Relaxed structures from a DFT study of Cl at the asymmetric 52.2° grain boundary (3 -4 0)/(2 -11 10) (Σ75) in bcc Mo

They can include metastable forms and reference structures, such as a clean host or a free molecule. Learned potentials proposed many of the starting structures, and made any amorphous part.

A form of the boundary (Cl16Mo294), relaxed in r2SCAN:
310
Lattice="9.4523 0 -0.0039 -3.1508 15.7539 0.0102 2.6631 1.3245 33.6722" pbc="T T T"
Mo -1.575 7.877 0.01
Mo 1.579 7.878 0.008
Mo -0.011 5.677 0.361
Mo 3.137 5.683 0.356
Mo 6.29 5.682 0.363
Mo 1.559 3.481 0.684
Mo 4.709 3.482 0.705
Mo 7.857 3.483 0.701
Mo -0.013 1.267 0.98
Mo 3.142 1.273 0.974
Mo 6.293 1.273 0.979
Mo -1.574 14.812 1.242
Mo 1.577 14.81 1.242
Mo 4.729 14.816 1.242
Mo 0.012 12.593 1.518
Mo 3.169 12.594 1.531
Mo 6.318 12.598 1.522
Mo -1.556 10.383 1.831
Mo 1.603 10.401 1.842
Mo 4.745 10.383 1.847
Mo 0.014 8.19 2.209
Mo 3.147 8.212 2.227
Mo 6.289 8.192 2.206
Mo 1.544 5.977 2.594
Mo 4.709 5.99 2.592
Mo 7.857 5.968 2.611
Mo -0.03 3.772 2.925
Mo 3.134 3.788 2.923
Mo 6.268 3.772 2.932
Mo 1.552 1.616 3.192
Mo 4.7 1.593 3.192
Mo 7.844 1.617 3.197
Mo -0.011 15.122 3.425
Mo 6.295 15.125 3.425
Mo 3.142 15.154 3.416
Mo -1.55 12.894 3.69
Mo 1.585 12.908 3.696
Mo 4.755 12.911 3.674
Mo 0.081 10.673 4.002
Mo 6.352 10.687 4.033
Mo 3.206 10.69 4.084
Mo 7.909 8.485 4.344
Mo 1.618 8.533 4.416
Mo 4.751 8.565 4.439
Mo 3.134 6.378 4.63
Mo 0.025 6.27 4.697
Mo 6.34 6.308 4.657
Mo 4.61 4.037 5.175
Mo 7.825 4.046 5.235
Mo 1.493 4.075 5.233
Mo 3.1 1.918 5.422
Mo 9.4 1.863 5.432
Mo 6.221 1.895 5.481
Mo 1.481 15.439 5.595
Mo -1.598 15.467 5.566
Mo 4.694 15.45 5.57
Mo 3.164 13.238 5.735
Mo 0.013 13.067 5.841
Mo 6.405 13.182 5.842
Mo -1.365 10.764 6.053
Mo 4.876 11.006 6.205
Mo 1.733 11.158 6.34
Cl 8.182 8.426 6.768
Cl 3.776 5.801 6.874
Cl 4.901 8.728 6.988
Cl 7.128 5.548 7.073
Cl 1.748 8.829 7.189
Mo 0.07 4.365 7.308
Mo 4.584 13.193 7.784
Mo 1.786 13.811 7.846
Mo -0.802 14.517 7.848
Mo 6.087 15.364 7.838
Mo 3.966 1.022 7.879
Mo 1.363 1.789 7.871
Mo 8.051 2.336 7.882
Mo 3.356 15.962 7.876
Mo 5.52 3.151 8.008
Mo 2.874 3.816 8.053
Mo 7.387 12.049 8.055
Cl 0.874 6.294 8.671
Mo 3.31 9.38 9.088
Cl 5.302 6.666 9.184
Cl 6.982 9.741 9.2
Mo 0.876 10.141 9.221
Mo 5.003 11.398 9.553
Mo 2.387 12.128 9.637
Mo -0.227 12.907 9.819
Mo 6.58 13.687 9.921
Mo 3.945 14.41 9.996
Mo 1.321 15.149 10.046
Mo 8.669 0.859 10.124
Mo -1.3 15.884 10.067
Mo 6.027 1.624 10.156
Mo 3.391 2.366 10.203
Mo 0.745 3.068 10.266
Mo 7.613 3.789 10.382
Mo 4.941 4.556 10.462
Mo 2.304 5.285 10.602
Mo 9.152 5.995 10.824
Mo 3.896 7.52 11.004
Mo 6.694 6.761 11.092
Mo 1.313 8.27 11.158
Mo 8.179 9.019 11.323
Mo 5.531 9.683 11.436
Mo 2.897 10.399 11.543
Mo 0.263 11.17 11.679
Mo 7.098 11.906 11.812
Mo 4.47 12.615 11.908
Mo 1.86 13.359 12.029
Mo -0.772 14.123 12.126
Mo 6.054 14.885 12.205
Mo 3.946 0.582 12.341
Mo 3.423 15.598 12.273
Mo 1.319 1.337 12.4
Mo 8.132 2.074 12.46
Mo 5.502 2.785 12.554
Mo 2.888 3.527 12.617
Mo 0.262 4.269 12.739
Mo 7.078 4.973 12.867
Mo 4.447 5.701 12.97
Mo 1.851 6.45 13.088
Mo 8.698 7.181 13.256
Mo 6.042 7.896 13.351
Mo 3.42 8.647 13.474
Mo 0.807 9.37 13.604
Mo 7.641 10.097 13.723
Mo 4.998 10.837 13.846
Mo 2.378 11.588 13.979
Mo -0.243 12.324 14.098
Mo 6.58 13.047 14.172
Mo 3.955 13.801 14.286
Mo 1.325 14.551 14.383
Mo -1.298 15.281 14.471
Mo 6.052 1.001 14.627
Mo 5.534 16.009 14.553
Mo 3.418 1.74 14.707
Mo 0.795 2.468 14.792
Mo 7.624 3.193 14.894
Mo 4.985 3.937 14.974
Mo 2.354 4.67 15.083
Mo 9.189 5.393 15.195
Mo 6.57 6.131 15.313
Mo 3.947 6.866 15.436
Mo 1.325 7.601 15.549
Mo 8.151 8.339 15.683
Mo 5.529 9.073 15.809
Mo 2.902 9.807 15.919
Mo 0.273 10.541 16.051
Mo 7.099 11.284 16.167
Mo 4.488 12.017 16.282
Mo 1.861 12.746 16.383
Mo -0.779 13.485 16.475
Mo 6.051 14.225 16.582
Mo 3.428 14.953 16.667
Mo 10.777 0.672 16.832
Mo 0.804 15.684 16.758
Mo 8.16 1.395 16.921
Mo 5.536 2.125 17.011
Mo 2.913 2.854 17.096
Mo 9.743 3.594 17.203
Mo 7.104 4.332 17.295
Mo 4.476 5.061 17.397
Mo 1.865 5.795 17.511
Mo 8.691 6.538 17.628
Mo 6.063 7.272 17.759
Mo 3.436 8.005 17.87
Mo 0.813 8.74 17.996
Mo 7.639 9.477 18.129
Mo 5.017 10.212 18.242
Mo 2.395 10.948 18.365
Mo -0.225 11.685 18.483
Mo 6.611 12.408 18.595
Mo 3.979 13.142 18.705
Mo 1.341 13.886 18.785
Mo 8.17 14.611 18.887
Mo 5.547 15.338 18.971
Mo 3.431 1.069 19.125
Mo 2.912 16.077 19.051
Mo 10.262 1.797 19.208
Mo 7.64 2.527 19.295
Mo 5.01 3.278 19.392
Mo 2.385 4.031 19.506
Mo 9.207 4.755 19.58
Mo 6.586 5.49 19.7
Mo 3.967 6.241 19.833
Mo 1.323 6.981 19.955
Mo 8.157 7.708 20.074
Mo 5.544 8.432 20.204
Mo 2.922 9.183 20.328
Mo 0.266 9.897 20.422
Mo 7.113 10.628 20.59
Mo 4.518 11.377 20.708
Mo 1.887 12.105 20.812
Mo 8.702 12.809 20.94
Mo 6.076 13.551 21.062
Mo 3.463 14.294 21.124
Mo 0.832 15.005 21.218
Mo 7.645 15.741 21.279
Mo 5.019 16.496 21.338
Mo 5.541 1.48 21.406
Mo 2.91 2.194 21.474
Mo 9.736 2.955 21.553
Mo 7.104 3.72 21.649
Mo 4.494 4.464 21.771
Mo 1.866 5.172 21.866
Mo 8.702 5.908 21.999
Mo 6.068 6.68 22.135
Mo 3.433 7.395 22.243
Mo 0.785 8.059 22.356
Mo 7.652 8.809 22.521
Mo 2.27 10.317 22.586
Mo 5.069 9.558 22.674
Mo -0.187 11.084 22.854
Mo 6.66 11.794 23.076
Mo 4.024 12.523 23.217
Mo 1.351 13.29 23.296
Mo 8.219 14.01 23.413
Mo 5.573 14.712 23.476
Mo 2.938 15.455 23.523
Mo 10.265 1.194 23.612
Mo 7.644 1.93 23.633
Mo 0.295 16.22 23.555
Mo 5.019 2.668 23.683
Mo 2.384 3.392 23.757
Mo 9.192 4.171 23.86
Mo 6.577 4.951 24.041
Mo 3.962 5.681 24.125
Mo 8.089 6.937 24.457
Cl 1.983 7.338 24.478
Cl 3.663 10.413 24.495
Mo 5.655 7.698 24.591
Cl 8.091 10.784 25.008
Mo 1.577 5.03 25.624
Mo 6.091 13.262 25.626
Mo 3.445 13.927 25.671
Mo 5.609 1.117 25.803
Mo 2.877 1.714 25.841
Mo 9.767 2.562 25.831
Mo 7.178 3.268 25.833
Mo 0.914 14.742 25.796
Mo 7.601 15.289 25.807
Mo 4.999 16.056 25.8
Mo 4.381 3.886 25.895
Mo 8.894 12.713 26.37
Cl 7.216 8.249 26.489
Cl 1.837 11.531 26.605
Cl 4.063 8.351 26.69
Cl 5.189 11.277 26.804
Cl 0.782 8.653 26.911
Mo 7.231 5.921 27.338
Mo 4.089 6.072 27.474
Mo 10.33 6.315 27.626
Mo 2.559 3.897 27.837
Mo 8.952 4.012 27.838
Mo 5.801 3.841 27.943
Mo 4.27 1.628 28.108
Mo 7.484 1.639 28.084
Mo 10.563 1.612 28.112
Mo -0.435 15.216 28.247
Mo 2.744 15.184 28.197
Mo 5.864 15.161 28.257
Mo 1.139 13.033 28.444
Mo 7.471 13.003 28.446
Mo 4.354 13.042 28.503
Mo 5.831 10.7 29.049
Mo 2.625 10.771 29.021
Mo 8.94 10.808 28.981
Mo 4.214 8.513 29.239
Mo 7.346 8.545 29.263
Mo 1.055 8.593 29.335
Mo 2.612 6.392 29.646
Mo 5.759 6.388 29.594
Mo 8.883 6.405 29.676
Mo 4.21 4.168 30.005
Mo 7.379 4.17 29.983
Mo 10.515 4.185 29.988
Mo 5.822 1.924 30.263
Mo 2.669 1.953 30.254
Mo 8.976 1.956 30.254
Mo 1.121 15.462 30.482
Mo 4.264 15.486 30.486
Mo 7.412 15.463 30.487
Mo 2.697 13.306 30.747
Mo 5.831 13.29 30.756
Mo 8.995 13.306 30.753
Mo 1.107 11.111 31.068
Mo 4.256 11.089 31.086
Mo 7.42 11.101 31.085
Mo 2.676 8.886 31.472
Mo 5.817 8.866 31.451
Mo 8.951 8.888 31.47
Mo 4.22 6.695 31.831
Mo 7.362 6.678 31.837
Mo 10.521 6.695 31.847
Mo 5.795 4.484 32.148
Mo 2.646 4.48 32.157
Mo 8.953 4.486 32.161
Mo 4.236 2.263 32.436
Mo 7.388 2.268 32.436
Mo 10.539 2.267 32.437
Mo 2.672 15.805 32.699
Mo 5.822 15.806 32.704
Mo 8.978 15.812 32.699
Mo 1.108 13.596 32.978
Mo 4.255 13.596 32.973
Mo 7.405 13.597 32.994
Mo 2.674 11.396 33.316
Mo 5.828 11.395 33.323
Mo 8.976 11.401 33.318
Mo 7.386 9.201 33.67
